Relaxed structures from a DFT study of the hcp Os(0001) / bcc Mo(110) junction

They can include metastable forms and reference structures, such as a clean host or a free molecule. Learned potentials proposed many of the starting structures, and made any amorphous part.

The stack (Mo70Os75), relaxed in r2SCAN under constraints:
145
Lattice="8.2003 0 0 1.4425 11.9312 0 0 0 33" pbc="T T F"
Os 2.744 1.59 6.5
Os 5.478 1.59 6.5
Os 8.211 1.59 6.5
Os 1.393 3.976 6.5
Os 4.126 3.976 6.5
Os 6.86 3.976 6.5
Os 2.775 6.362 6.5
Os 5.508 6.362 6.5
Os 8.242 6.362 6.5
Os 1.423 8.749 6.5
Os 4.157 8.749 6.5
Os 6.89 8.749 6.5
Os 2.805 11.135 6.5
Os 5.539 11.135 6.5
Os 8.272 11.135 6.5
Os 2.733 0.001 8.656
Os 5.466 0.001 8.656
Os 8.199 0.001 8.656
Os 1.381 2.387 8.656
Os 4.114 2.387 8.656
Os 6.848 2.387 8.656
Os 2.763 4.773 8.656
Os 5.496 4.773 8.656
Os 8.23 4.773 8.656
Os 1.411 7.16 8.656
Os 4.145 7.16 8.656
Os 6.878 7.16 8.656
Os 2.793 9.546 8.656
Os 5.527 9.546 8.656
Os 8.26 9.546 8.656
Os 2.746 1.584 10.795
Os 5.485 1.592 10.807
Os 8.222 1.6 10.801
Os 1.406 3.99 10.813
Os 4.133 3.981 10.81
Os 6.871 3.984 10.822
Os 2.777 6.369 10.815
Os 5.511 6.366 10.813
Os 8.245 6.36 10.828
Os 1.409 8.739 10.82
Os 4.145 8.745 10.809
Os 6.885 8.75 10.807
Os 2.786 11.121 10.799
Os 5.525 11.128 10.802
Os 8.261 11.137 10.8
Os 8.181 0.009 12.947
Os 4.129 2.377 12.947
Os 6.876 2.387 12.95
Os 4.142 11.901 12.949
Os 6.886 11.924 12.929
Os 1.423 2.406 12.956
Os 2.792 4.791 12.983
Os 5.516 4.778 12.972
Os 8.261 4.767 12.99
Os 1.412 7.142 13.012
Os 4.144 7.17 12.983
Os 6.882 7.171 12.991
Os 2.763 9.516 12.981
Os 5.501 9.541 12.953
Os 8.238 9.564 12.978
Os 2.799 1.515 15.057
Os 5.516 1.626 15.086
Os 8.283 1.636 15.067
Os 4.205 3.914 15.096
Os 6.87 3.935 15.141
Os 5.55 6.345 15.114
Os 1.331 8.712 15.15
Os 6.87 8.791 15.105
Os 2.702 11.078 15.08
Os 5.467 11.114 15.104
Os 8.223 11.22 15.081
Os 1.492 3.951 15.156
Os 8.211 6.303 15.16
Os 2.821 6.353 15.178
Os 4.139 8.748 15.16
Mo 4.825 0.347 17.35
Mo 7.669 1.116 17.43
Mo 5.585 2.976 17.439
Mo 8.549 3.744 17.432
Mo 1.394 6.346 17.421
Mo 4.434 7.151 17.431
Mo 2.464 8.924 17.428
Mo 5.439 9.671 17.408
Mo 3.406 11.524 17.44
Mo 2.553 2.173 17.458
Mo 3.428 4.659 17.453
Mo 6.538 5.495 17.467
Mo 7.52 7.982 17.472
Mo 8.445 10.464 17.462
Mo 6.292 0.776 19.662
Mo 1.11 1.644 19.651
Mo 4.139 2.494 19.664
Mo 7.159 3.326 19.677
Mo 1.988 4.226 19.683
Mo 5.032 5.057 19.692
Mo 8.081 5.879 19.687
Mo 2.924 6.774 19.682
Mo 5.969 7.606 19.694
Mo 9.024 8.431 19.687
Mo 3.859 9.322 19.674
Mo 6.881 10.159 19.668
Mo 1.721 11.007 19.652
Mo 4.74 11.876 19.668
Mo 4.792 0.362 21.893
Mo 7.818 1.204 21.901
Mo 2.648 2.07 21.895
Mo 5.679 2.916 21.898
Mo 0.507 3.764 21.91
Mo 3.542 4.621 21.904
Mo 6.577 5.472 21.905
Mo 1.411 6.328 21.919
Mo 4.443 7.182 21.909
Mo 7.478 8.03 21.904
Mo 2.314 8.891 21.909
Mo 5.344 9.739 21.902
Mo 8.375 10.583 21.896
Mo 3.206 11.449 21.901
Mo 6.308 0.788 24.137
Mo 1.139 1.64 24.137
Mo 4.171 2.493 24.137
Mo 7.202 3.345 24.137
Mo 2.034 4.197 24.137
Mo 5.066 5.049 24.137
Mo 8.097 5.901 24.137
Mo 2.929 6.754 24.137
Mo 5.96 7.606 24.137
Mo 8.992 8.458 24.137
Mo 3.824 9.31 24.137
Mo 6.855 10.163 24.137
Mo 1.687 11.015 24.137
Mo 4.718 11.867 24.137
Mo 4.792 0.362 26.37
Mo 7.823 1.214 26.37
Mo 2.655 2.066 26.37
Mo 5.687 2.919 26.37
Mo 0.518 3.771 26.37
Mo 3.55 4.623 26.37
Mo 6.581 5.475 26.37
Mo 1.413 6.328 26.37
Mo 4.445 7.18 26.37
Mo 7.476 8.032 26.37
Mo 2.308 8.884 26.37
Mo 5.339 9.736 26.37
Mo 8.371 10.589 26.37
Mo 3.203 11.441 26.37

The stack (Mo70Os75), relaxed in r2SCAN under constraints:
145
Lattice="8.2003 0 0 1.4425 11.9312 0 0 0 33" pbc="T T F"
Os 2.744 1.59 6.5
Os 5.478 1.59 6.5
Os 8.211 1.59 6.5
Os 1.393 3.976 6.5
Os 4.126 3.976 6.5
Os 6.86 3.976 6.5
Os 2.775 6.362 6.5
Os 5.508 6.362 6.5
Os 8.242 6.362 6.5
Os 1.423 8.749 6.5
Os 4.157 8.749 6.5
Os 6.89 8.749 6.5
Os 2.805 11.135 6.5
Os 5.539 11.135 6.5
Os 8.272 11.135 6.5
Os 2.733 0.001 8.656
Os 5.466 0.001 8.656
Os 8.199 0.001 8.656
Os 1.381 2.387 8.656
Os 4.114 2.387 8.656
Os 6.848 2.387 8.656
Os 2.763 4.773 8.656
Os 5.496 4.773 8.656
Os 8.23 4.773 8.656
Os 1.411 7.16 8.656
Os 4.145 7.16 8.656
Os 6.878 7.16 8.656
Os 2.793 9.546 8.656
Os 5.527 9.546 8.656
Os 8.26 9.546 8.656
Os 2.724 1.576 10.806
Os 5.465 1.583 10.802
Os 8.201 1.591 10.803
Os 1.393 3.982 10.798
Os 4.121 3.965 10.793
Os 6.858 3.974 10.804
Os 2.79 6.378 10.811
Os 5.514 6.364 10.807
Os 8.254 6.371 10.817
Os 1.431 8.751 10.828
Os 4.164 8.759 10.815
Os 6.895 8.753 10.813
Os 2.798 11.128 10.825
Os 5.531 11.135 10.813
Os 8.27 11.136 10.811
Os 6.822 2.378 12.935
Os 2.783 4.789 12.94
Os 5.492 4.756 12.946
Os 8.237 4.773 12.938
Os 5.449 0.004 12.967
Os 8.188 0.018 12.989
Os 4.081 2.35 12.951
Os 1.356 2.396 12.957
Os 1.445 7.158 12.977
Os 4.182 7.18 12.977
Os 6.898 7.159 12.962
Os 2.808 9.533 13.009
Os 5.537 9.56 12.986
Os 8.271 9.554 12.987
Os 4.155 11.91 13
Os 4.106 3.899 15.036
Os 2.638 1.556 15.118
Os 5.427 1.58 15.13
Os 8.164 1.659 15.092
Os 6.856 4 15.082
Os 1.422 4.065 15.052
Os 2.875 6.338 15.129
Os 5.596 6.291 15.087
Os 8.264 6.351 15.121
Os 6.949 8.71 15.109
Os 8.276 11.156 15.111
Os 1.413 8.692 15.158
Os 4.229 8.74 15.174
Os 2.734 11.085 15.163
Os 5.548 11.134 15.171
Mo 5.533 0.084 17.417
Mo 3.546 1.926 17.437
Mo 6.456 2.649 17.375
Mo 1.165 3.422 17.446
Mo 4.24 4.518 17.447
Mo 7.178 5.294 17.414
Mo 1.895 6.047 17.435
Mo 2.904 8.673 17.424
Mo 5.957 9.508 17.441
Mo 3.976 11.248 17.424
Mo 0.374 0.897 17.47
Mo 4.993 7.027 17.457
Mo 8.083 7.849 17.459
Mo 9.066 10.349 17.472
Mo 7.011 0.563 19.683
Mo 1.861 1.401 19.67
Mo 4.884 2.285 19.672
Mo 7.881 3.114 19.661
Mo 2.707 3.976 19.652
Mo 5.733 4.835 19.663
Mo 8.738 5.663 19.674
Mo 3.559 6.555 19.672
Mo 6.599 7.392 19.685
Mo 1.439 8.217 19.684
Mo 4.48 9.115 19.685
Mo 7.525 9.945 19.693
Mo 2.379 10.769 19.69
Mo 5.419 11.663 19.676
Mo 5.471 0.144 21.905
Mo 0.304 0.991 21.9
Mo 3.338 1.854 21.905
Mo 6.367 2.7 21.898
Mo 1.193 3.541 21.899
Mo 4.223 4.409 21.896
Mo 7.252 5.253 21.897
Mo 2.079 6.1 21.908
Mo 5.113 6.959 21.901
Mo 8.147 7.809 21.902
Mo 2.978 8.662 21.917
Mo 6.012 9.518 21.909
Mo 9.048 10.366 21.907
Mo 3.884 11.225 21.915
Mo 6.983 0.567 24.138
Mo 1.815 1.42 24.138
Mo 4.846 2.272 24.138
Mo 7.878 3.124 24.138
Mo 2.71 3.976 24.138
Mo 5.741 4.829 24.138
Mo 8.773 5.681 24.138
Mo 3.604 6.533 24.138
Mo 6.636 7.385 24.138
Mo 1.468 8.237 24.138
Mo 4.499 9.09 24.138
Mo 7.531 9.942 24.138
Mo 2.362 10.794 24.138
Mo 5.394 11.646 24.138
Mo 5.468 0.141 26.371
Mo 0.299 0.994 26.371
Mo 3.331 1.846 26.371
Mo 6.362 2.698 26.371
Mo 1.194 3.55 26.371
Mo 4.225 4.402 26.371
Mo 7.257 5.255 26.371
Mo 2.089 6.107 26.371
Mo 5.12 6.959 26.371
Mo 8.152 7.811 26.371
Mo 2.983 8.664 26.371
Mo 6.015 9.516 26.371
Mo 9.047 10.368 26.371
Mo 3.878 11.22 26.371

The stack (Mo69Os75), relaxed in r2SCAN under constraints:
144
Lattice="8.2003 0 0 1.4425 11.9312 0 0 0 33" pbc="T T F"
Os 2.744 1.59 6.5
Os 5.478 1.59 6.5
Os 8.211 1.59 6.5
Os 1.393 3.976 6.5
Os 4.126 3.976 6.5
Os 6.86 3.976 6.5
Os 2.775 6.362 6.5
Os 5.508 6.362 6.5
Os 8.242 6.362 6.5
Os 1.423 8.749 6.5
Os 4.157 8.749 6.5
Os 6.89 8.749 6.5
Os 2.805 11.135 6.5
Os 5.539 11.135 6.5
Os 8.272 11.135 6.5
Os 2.733 0.001 8.656
Os 5.466 0.001 8.656
Os 8.199 0.001 8.656
Os 1.381 2.387 8.656
Os 4.114 2.387 8.656
Os 6.848 2.387 8.656
Os 2.763 4.773 8.656
Os 5.496 4.773 8.656
Os 8.23 4.773 8.656
Os 1.411 7.16 8.656
Os 4.145 7.16 8.656
Os 6.878 7.16 8.656
Os 2.793 9.546 8.656
Os 5.527 9.546 8.656
Os 8.26 9.546 8.656
Os 2.735 1.591 10.799
Os 5.47 1.587 10.811
Os 8.185 1.581 10.813
Os 1.379 3.968 10.803
Os 4.132 3.983 10.801
Os 6.855 3.972 10.797
Os 2.782 6.364 10.804
Os 5.526 6.366 10.819
Os 8.252 6.365 10.81
Os 4.165 8.749 10.813
Os 1.429 8.758 10.808
Os 6.899 8.753 10.82
Os 2.803 11.142 10.807
Os 5.537 11.13 10.813
Os 8.265 11.131 10.819
Os 1.348 2.359 12.938
Os 4.091 2.397 12.935
Os 2.757 4.761 12.922
Os 1.441 7.175 12.95
Os 2.723 0.021 12.959
Os 6.815 2.393 13.007
Os 5.522 4.774 12.976
Os 8.218 4.76 12.986
Os 4.17 7.148 12.955
Os 6.92 7.171 12.975
Os 5.546 9.531 12.995
Os 8.272 9.542 13
Os 2.81 9.566 12.96
Os 6.898 11.92 12.998
Os 9.623 11.92 12.98
Os 2.707 1.625 15.095
Os 5.389 1.602 15.093
Os 8.136 1.555 15.144
Os 1.384 3.934 15.053
Os 4.115 4.035 15.067
Os 6.867 3.979 15.133
Os 2.838 6.32 15.073
Os 8.359 6.313 15.091
Os 5.567 6.353 15.136
Os 4.183 8.674 15.114
Os 1.511 8.752 15.117
Os 5.501 11.102 15.112
Os 2.827 11.172 15.123
Os 6.923 8.702 15.193
Os 8.247 11.099 15.177
Mo 2.961 0.481 17.404
Mo 6.207 1.476 17.442
Mo 0.95 2.341 17.376
Mo 3.898 2.997 17.383
Mo 1.603 4.922 17.387
Mo 4.56 5.611 17.394
Mo 7.492 6.532 17.432
Mo 2.466 7.427 17.41
Mo 5.495 8.246 17.429
Mo 8.539 9.086 17.408
Mo 3.401 9.916 17.416
Mo 6.583 10.846 17.419
Mo 1.415 11.664 17.406
Mo 1.434 0.155 19.645
Mo 4.478 0.989 19.637
Mo 7.512 1.875 19.635
Mo 2.315 2.703 19.62
Mo 5.344 3.548 19.596
Mo 8.33 4.409 19.591
Mo 3.159 5.244 19.619
Mo 6.165 6.083 19.629
Mo 0.99 6.972 19.634
Mo 4.033 7.799 19.642
Mo 7.076 8.676 19.65
Mo 1.928 9.528 19.65
Mo 4.981 10.365 19.647
Mo 8.03 11.224 19.65
Mo 3.814 3.124 21.839
Mo 1.653 4.831 21.834
Mo 2.921 0.571 21.857
Mo 5.952 1.426 21.865
Mo 0.786 2.279 21.861
Mo 6.833 3.979 21.858
Mo 4.682 5.677 21.861
Mo 7.713 6.532 21.862
Mo 2.548 7.383 21.854
Mo 5.586 8.233 21.86
Mo 8.618 9.09 21.871
Mo 3.457 9.942 21.862
Mo 6.492 10.8 21.871
Mo 9.526 11.654 21.863
Mo 1.391 0.143 24.094
Mo 4.423 0.995 24.094
Mo 7.455 1.847 24.094
Mo 2.286 2.7 24.094
Mo 5.318 3.552 24.094
Mo 8.35 4.404 24.094
Mo 3.181 5.256 24.094
Mo 6.213 6.108 24.094
Mo 1.044 6.961 24.094
Mo 4.076 7.813 24.094
Mo 7.108 8.665 24.094
Mo 1.939 9.517 24.094
Mo 4.971 10.37 24.094
Mo 8.002 11.222 24.094
Mo 2.907 0.569 26.327
Mo 5.939 1.421 26.327
Mo 0.77 2.273 26.327
Mo 3.802 3.126 26.327
Mo 6.834 3.978 26.327
Mo 1.665 4.83 26.327
Mo 4.697 5.682 26.327
Mo 7.729 6.535 26.327
Mo 2.56 7.387 26.327
Mo 5.592 8.239 26.327
Mo 8.623 9.091 26.327
Mo 3.455 9.944 26.327
Mo 6.487 10.796 26.327
Mo 9.518 11.648 26.327

The stack (Mo70Os74), relaxed in r2SCAN under constraints:
144
Lattice="8.2003 0 0 1.4425 11.9312 0 0 0 33" pbc="T T F"
Os 2.744 1.59 6.5
Os 5.478 1.59 6.5
Os 8.211 1.59 6.5
Os 1.393 3.976 6.5
Os 4.126 3.976 6.5
Os 6.86 3.976 6.5
Os 2.775 6.362 6.5
Os 5.508 6.362 6.5
Os 8.242 6.362 6.5
Os 1.423 8.749 6.5
Os 4.157 8.749 6.5
Os 6.89 8.749 6.5
Os 2.805 11.135 6.5
Os 5.539 11.135 6.5
Os 8.272 11.135 6.5
Os 2.733 0.001 8.656
Os 5.466 0.001 8.656
Os 8.199 0.001 8.656
Os 1.381 2.387 8.656
Os 4.114 2.387 8.656
Os 6.848 2.387 8.656
Os 2.763 4.773 8.656
Os 5.496 4.773 8.656
Os 8.23 4.773 8.656
Os 1.411 7.16 8.656
Os 4.145 7.16 8.656
Os 6.878 7.16 8.656
Os 2.793 9.546 8.656
Os 5.527 9.546 8.656
Os 8.26 9.546 8.656
Os 2.751 1.593 10.801
Os 5.485 1.59 10.809
Os 8.225 1.59 10.811
Os 1.399 3.976 10.828
Os 4.134 3.986 10.809
Os 6.871 3.978 10.816
Os 2.767 6.359 10.821
Os 5.503 6.371 10.804
Os 8.239 6.359 10.81
Os 1.416 8.743 10.805
Os 4.132 8.739 10.807
Os 6.877 8.754 10.808
Os 2.801 11.131 10.796
Os 5.53 11.128 10.799
Os 8.273 11.141 10.792
Os 4.148 2.402 12.943
Os 6.875 2.374 12.95
Os 8.244 9.568 12.941
Os 1.473 11.915 12.944
Os 4.148 11.915 12.948
Os 6.905 11.927 12.921
Os 1.424 2.375 12.99
Os 2.775 4.766 12.998
Os 5.516 4.8 12.971
Os 8.244 4.766 12.999
Os 1.4 7.149 12.989
Os 4.117 7.145 12.977
Os 6.861 7.18 12.954
Os 5.473 9.527 12.952
Os 2.755 9.578 12.972
Os 5.524 11.117 15.04
Os 2.874 1.529 15.078
Os 5.551 1.554 15.077
Os 8.266 1.573 15.117
Os 4.219 3.948 15.114
Os 6.91 3.859 15.122
Os 5.508 6.435 15.126
Os 8.209 6.369 15.104
Os 4.059 8.726 15.126
Os 1.326 8.753 15.084
Os 6.839 8.787 15.1
Os 8.229 11.175 15.061
Os 1.433 3.926 15.194
Os 2.742 6.327 15.178
Mo 2.787 11.129 17.099
Mo 4.351 0.138 17.384
Mo 7.29 0.834 17.377
Mo 2.047 1.781 17.408
Mo 5.179 2.659 17.42
Mo 8.206 3.463 17.427
Mo 3.063 4.327 17.415
Mo 6.105 5.129 17.398
Mo 1.051 6.009 17.434
Mo 4.111 6.866 17.404
Mo 7.106 7.605 17.41
Mo 2.095 8.563 17.421
Mo 5.066 9.48 17.352
Mo 8.017 10.138 17.375
Mo 5.867 0.451 19.617
Mo 0.681 1.299 19.601
Mo 3.706 2.188 19.633
Mo 6.746 3.01 19.639
Mo 5.573 7.299 19.638
Mo 8.615 8.128 19.638
Mo 3.453 9.012 19.602
Mo 6.467 9.85 19.61
Mo 1.303 10.687 19.559
Mo 4.277 11.558 19.552
Mo 1.588 3.881 19.659
Mo 4.637 4.75 19.654
Mo 7.681 5.565 19.653
Mo 2.527 6.433 19.654
Mo 4.37 0.041 21.841
Mo 7.4 0.881 21.843
Mo 2.227 1.734 21.85
Mo 1.893 8.576 21.85
Mo 4.924 9.429 21.843
Mo 7.955 10.266 21.846
Mo 2.784 11.12 21.835
Mo 5.259 2.592 21.851
Mo 8.295 3.44 21.86
Mo 3.126 4.3 21.87
Mo 6.162 5.154 21.862
Mo 0.995 6.011 21.869
Mo 4.029 6.871 21.86
Mo 7.064 7.716 21.852
Mo 5.888 0.468 24.087
Mo 0.719 1.32 24.087
Mo 3.751 2.172 24.087
Mo 6.783 3.024 24.087
Mo 1.614 3.876 24.087
Mo 4.646 4.729 24.087
Mo 7.677 5.581 24.087
Mo 2.509 6.433 24.087
Mo 5.541 7.285 24.087
Mo 8.572 8.138 24.087
Mo 3.404 8.99 24.087
Mo 6.435 9.842 24.087
Mo 9.467 10.694 24.087
Mo 4.299 11.547 24.087
Mo 4.372 0.041 26.32
Mo 7.404 0.894 26.32
Mo 2.235 1.746 26.32
Mo 5.267 2.598 26.32
Mo 8.298 3.45 26.32
Mo 3.13 4.303 26.32
Mo 6.162 5.155 26.32
Mo 0.993 6.007 26.32
Mo 4.025 6.859 26.32
Mo 7.056 7.712 26.32
Mo 1.888 8.564 26.32
Mo 4.92 9.416 26.32
Mo 7.951 10.268 26.32
Mo 2.783 11.12 26.32

The stack (Mo71Os75), relaxed in r2SCAN under constraints:
146
Lattice="8.2003 0 0 1.4425 11.9312 0 0 0 33" pbc="T T F"
Os 2.744 1.59 6.5
Os 5.478 1.59 6.5
Os 8.211 1.59 6.5
Os 1.393 3.976 6.5
Os 4.126 3.976 6.5
Os 6.86 3.976 6.5
Os 2.775 6.362 6.5
Os 5.508 6.362 6.5
Os 8.242 6.362 6.5
Os 1.423 8.749 6.5
Os 4.157 8.749 6.5
Os 6.89 8.749 6.5
Os 2.805 11.135 6.5
Os 5.539 11.135 6.5
Os 8.272 11.135 6.5
Os 2.733 0.001 8.656
Os 5.466 0.001 8.656
Os 8.199 0.001 8.656
Os 1.381 2.387 8.656
Os 4.114 2.387 8.656
Os 6.848 2.387 8.656
Os 2.763 4.773 8.656
Os 5.496 4.773 8.656
Os 8.23 4.773 8.656
Os 1.411 7.16 8.656
Os 4.145 7.16 8.656
Os 6.878 7.16 8.656
Os 2.793 9.546 8.656
Os 5.527 9.546 8.656
Os 8.26 9.546 8.656
Os 2.743 1.589 10.808
Os 5.474 1.592 10.81
Os 8.209 1.591 10.811
Os 1.384 3.973 10.809
Os 4.118 3.97 10.807
Os 6.85 3.973 10.805
Os 2.773 6.359 10.803
Os 5.507 6.356 10.805
Os 8.237 6.358 10.803
Os 1.428 8.748 10.804
Os 6.898 8.748 10.801
Os 4.164 8.75 10.8
Os 2.811 11.135 10.804
Os 5.544 11.138 10.807
Os 8.279 11.138 10.805
Os 0.017 0.011 12.973
Os 2.743 0.004 12.977
Os 5.481 0 12.975
Os 1.379 2.394 12.977
Os 4.109 2.385 12.985
Os 6.843 2.379 12.985
Os 2.748 4.772 12.967
Os 5.481 4.759 12.977
Os 8.21 4.761 12.97
Os 1.401 7.148 12.957
Os 4.139 7.153 12.954
Os 6.873 7.16 12.966
Os 2.813 9.547 12.962
Os 5.544 9.547 12.961
Os 8.28 9.558 12.963
Os 2.737 1.575 15.138
Os 5.482 1.578 15.143
Os 1.367 3.98 15.143
Os 4.096 3.965 15.137
Os 6.842 3.962 15.131
Os 5.497 6.339 15.105
Os 8.231 6.347 15.098
Os 2.762 6.362 15.111
Os 1.447 8.736 15.083
Os 4.193 8.743 15.088
Os 6.932 8.754 15.095
Os 2.824 11.114 15.119
Os 5.565 11.126 15.114
Os 8.3 11.143 15.123
Os 8.218 1.594 15.156
Mo 1.131 7.103 17.339
Mo 4.056 7.124 17.334
Mo 6.729 7.311 17.313
Mo 2.951 9.403 17.319
Mo 8.542 9.651 17.35
Mo 0.283 0.093 17.427
Mo 6.781 2.259 17.406
Mo 4.114 2.402 17.384
Mo 1.45 2.521 17.419
Mo 7.951 4.697 17.42
Mo 5.341 4.82 17.385
Mo 2.627 4.883 17.398
Mo 5.627 9.571 17.352
Mo 4.324 11.906 17.366
Mo 7.031 11.852 17.379
Mo 8.252 2.415 19.744
Mo 1.036 4.963 19.743
Mo 7.072 6.565 19.746
Mo 1.97 7.581 19.716
Mo 4.853 8.39 19.72
Mo 7.75 9.178 19.718
Mo 2.685 10.198 19.742
Mo 8.693 11.8 19.741
Mo 2.157 0.767 19.777
Mo 5.197 1.561 19.805
Mo 3.122 3.28 19.794
Mo 6.167 4.066 19.786
Mo 4.046 5.797 19.813
Mo 5.691 10.977 19.813
Mo 0.645 0.291 22
Mo 3.692 1.144 22.029
Mo 6.732 1.976 22.003
Mo 1.564 2.847 22.003
Mo 4.607 3.684 22.03
Mo 7.651 4.536 22
Mo 2.471 5.41 21.993
Mo 5.504 6.243 22.004
Mo 8.539 7.105 21.975
Mo 3.358 7.967 21.976
Mo 6.38 8.788 21.982
Mo 1.196 9.657 21.977
Mo 4.233 10.513 22.002
Mo 7.266 11.344 21.992
Mo 2.186 0.707 24.225
Mo 5.217 1.559 24.225
Mo 8.249 2.411 24.225
Mo 3.08 3.263 24.225
Mo 6.112 4.115 24.225
Mo 0.944 4.968 24.225
Mo 3.975 5.82 24.225
Mo 7.007 6.672 24.225
Mo 1.838 7.524 24.225
Mo 4.87 8.377 24.225
Mo 7.902 9.229 24.225
Mo 2.733 10.081 24.225
Mo 5.765 10.933 24.225
Mo 8.797 11.785 24.225
Mo 0.67 0.28 26.458
Mo 3.701 1.133 26.458
Mo 6.733 1.985 26.458
Mo 1.565 2.837 26.458
Mo 4.596 3.689 26.458
Mo 7.628 4.542 26.458
Mo 2.459 5.394 26.458
Mo 5.491 6.246 26.458
Mo 8.523 7.098 26.458
Mo 3.354 7.95 26.458
Mo 6.386 8.803 26.458
Mo 1.217 9.655 26.458
Mo 4.249 10.507 26.458
Mo 7.281 11.359 26.458

One of the parted halves (Os75), relaxed in r2SCAN with the first 30 atoms held:
75
Lattice="8.2003 0 0 1.4425 11.9312 0 0 0 33" pbc="T T F"
Os 2.744 1.59 6.5
Os 5.478 1.59 6.5
Os 8.211 1.59 6.5
Os 1.393 3.976 6.5
Os 4.126 3.976 6.5
Os 6.86 3.976 6.5
Os 2.775 6.362 6.5
Os 5.508 6.362 6.5
Os 8.242 6.362 6.5
Os 1.423 8.749 6.5
Os 4.157 8.749 6.5
Os 6.89 8.749 6.5
Os 2.805 11.135 6.5
Os 5.539 11.135 6.5
Os 8.272 11.135 6.5
Os 2.733 0.001 8.656
Os 5.466 0.001 8.656
Os 8.199 0.001 8.656
Os 1.381 2.387 8.656
Os 4.114 2.387 8.656
Os 6.848 2.387 8.656
Os 2.763 4.773 8.656
Os 5.496 4.773 8.656
Os 8.23 4.773 8.656
Os 1.411 7.16 8.656
Os 4.145 7.16 8.656
Os 6.878 7.16 8.656
Os 2.793 9.546 8.656
Os 5.527 9.546 8.656
Os 8.26 9.546 8.656
Os 2.742 1.59 10.815
Os 5.476 1.59 10.815
Os 8.209 1.59 10.815
Os 1.391 3.976 10.816
Os 4.124 3.976 10.815
Os 6.858 3.976 10.815
Os 2.773 6.362 10.815
Os 5.506 6.362 10.815
Os 8.24 6.362 10.815
Os 1.421 8.748 10.815
Os 4.154 8.748 10.816
Os 6.888 8.748 10.815
Os 2.803 11.135 10.815
Os 5.537 11.135 10.815
Os 8.27 11.135 10.816
Os 2.732 0 12.99
Os 5.466 0.001 12.99
Os 8.199 0 12.99
Os 1.381 2.386 12.99
Os 4.114 2.386 12.99
Os 6.848 2.387 12.99
Os 2.763 4.773 12.991
Os 5.496 4.773 12.99
Os 8.23 4.773 12.99
Os 1.411 7.159 12.99
Os 4.145 7.159 12.99
Os 6.878 7.159 12.99
Os 2.793 9.545 12.99
Os 5.527 9.545 12.99
Os 8.26 9.545 12.99
Os 2.747 1.585 15.065
Os 5.481 1.586 15.065
Os 8.214 1.586 15.065
Os 1.395 3.972 15.065
Os 4.128 3.971 15.065
Os 6.862 3.972 15.065
Os 2.776 6.358 15.065
Os 5.51 6.358 15.065
Os 8.243 6.358 15.065
Os 1.425 8.744 15.065
Os 4.159 8.744 15.065
Os 6.892 8.744 15.065
Os 2.807 11.13 15.065
Os 5.541 11.131 15.065
Os 8.274 11.13 15.065

One of the parted halves (Mo70), relaxed in r2SCAN with the first 28 atoms held:
70
Lattice="8.2003 0 0 1.4425 11.9312 0 0 0 33" pbc="T T F"
Mo 6.308 0.788 24.137
Mo 1.139 1.64 24.137
Mo 4.171 2.493 24.137
Mo 7.202 3.345 24.137
Mo 2.034 4.197 24.137
Mo 5.066 5.049 24.137
Mo 8.097 5.901 24.137
Mo 2.929 6.754 24.137
Mo 5.96 7.606 24.137
Mo 8.992 8.458 24.137
Mo 3.824 9.31 24.137
Mo 6.855 10.163 24.137
Mo 1.687 11.015 24.137
Mo 4.718 11.867 24.137
Mo 4.792 0.362 26.37
Mo 7.823 1.214 26.37
Mo 2.655 2.066 26.37
Mo 5.687 2.919 26.37
Mo 0.518 3.771 26.37
Mo 3.55 4.623 26.37
Mo 6.581 5.475 26.37
Mo 1.413 6.328 26.37
Mo 4.445 7.18 26.37
Mo 7.476 8.032 26.37
Mo 2.308 8.884 26.37
Mo 5.339 9.736 26.37
Mo 8.371 10.589 26.37
Mo 3.203 11.441 26.37
Mo 4.792 0.362 17.534
Mo 7.822 1.215 17.534
Mo 2.655 2.066 17.534
Mo 5.685 2.919 17.535
Mo 0.517 3.77 17.535
Mo 3.548 4.624 17.534
Mo 6.581 5.475 17.534
Mo 1.411 6.327 17.534
Mo 4.444 7.179 17.534
Mo 7.476 8.032 17.534
Mo 2.308 8.883 17.535
Mo 5.339 9.737 17.534
Mo 8.371 10.589 17.534
Mo 3.202 11.441 17.534
Mo 6.307 0.788 19.657
Mo 1.139 1.64 19.657
Mo 4.17 2.492 19.657
Mo 7.202 3.345 19.657
Mo 2.033 4.197 19.656
Mo 5.065 5.049 19.657
Mo 8.097 5.901 19.656
Mo 2.928 6.754 19.657
Mo 5.96 7.606 19.657
Mo 8.992 8.458 19.657
Mo 3.824 9.31 19.657
Mo 6.855 10.163 19.657
Mo 1.686 11.015 19.657
Mo 4.718 11.867 19.657
Mo 4.791 0.362 21.903
Mo 7.823 1.214 21.903
Mo 2.654 2.067 21.903
Mo 5.686 2.918 21.903
Mo 0.517 3.771 21.903
Mo 3.549 4.623 21.903
Mo 6.581 5.475 21.903
Mo 1.412 6.327 21.903
Mo 4.444 7.18 21.903
Mo 7.476 8.032 21.903
Mo 2.307 8.884 21.903
Mo 5.339 9.736 21.903
Mo 8.371 10.589 21.903
Mo 3.202 11.441 21.903
